Relaxed crystal structures

ZrBr2 (P63/mmc), relaxed in r2SCAN+rVV10:
{"group": "P6_3/mmc", "cell": {"a": 3.535, "c": 13.787}, "sites": [["Zr", "2c", "1/3", "2/3", 0.25], ["Br", "4f", "1/3", "2/3", 0.6173]]}

ZrBr4 (I4/mmm), relaxed in r2SCAN+rVV10:
{"group": "I4/mmm", "cell": {"a": 5.373, "c": 10.816}, "sites": [["Zr", "2a", 0, 0, 0], ["Br", "4c", 0, 0.5, 0], ["Br", "4e", 0, 0, 0.2327]]}

ZrBr4 (I-42m), relaxed in r2SCAN+rVV10:
{"group": "I-42m", "cell": {"a": 5.685, "c": 11.275}, "sites": [["Zr", "2a", 0, 0, 0], ["Br", "8i", 0.2497, 0.2497, 0.3728]]}

ZrNBr (P4/mmm), relaxed in r2SCAN+rVV10:
{"group": "P4/mmm", "cell": {"a": 4.034, "c": 3.943}, "sites": [["Zr", "1a", 0, 0, 0], ["N", "1b", 0, 0, 0.5], ["Br", "1c", 0.5, 0.5, 0]]}

ZrNBr (P4/nmm), relaxed in r2SCAN+rVV10:
{"group": "P4/nmm", "origin": 2, "cell": {"a": 3.703, "c": 8.408}, "sites": [["Zr", "2c", 0.25, 0.25, 0.1203], ["N", "2a", 0.75, 0.25, 0], ["Br", "2c", 0.25, 0.25, 0.6701]]}

ZrNBr (I-4m2), relaxed in r2SCAN+rVV10:
{"group": "I-4m2", "cell": {"a": 3.81, "c": 17.741}, "sites": [["Zr", "4f", 0, 0.5, 0.0533], ["N", "2a", 0, 0, 0], ["N", "2b", 0, 0, 0.5], ["Br", "4e", 0, 0, 0.1711]]}

ZrBr2 (C2/m), relaxed in r2SCAN+rVV10:
{"group": "C2/m", "cell": {"a": 14.206, "b": 3.474, "c": 6.442, "beta": 101.7}, "sites": [["Zr", "4i", 0.253, 0, 0.1965], ["Br", "4i", 0.8969, 0, 0.1467], ["Br", "4i", 0.3622, 0, 0.6252]]}

ZrN2 (I4/mcm), relaxed in r2SCAN+rVV10:
{"group": "I4/mcm", "cell": {"a": 4.573, "c": 5.729}, "sites": [["Zr", "4a", 0, 0, 0.25], ["N", "8h", 0.1112, 0.6112, 0]]}
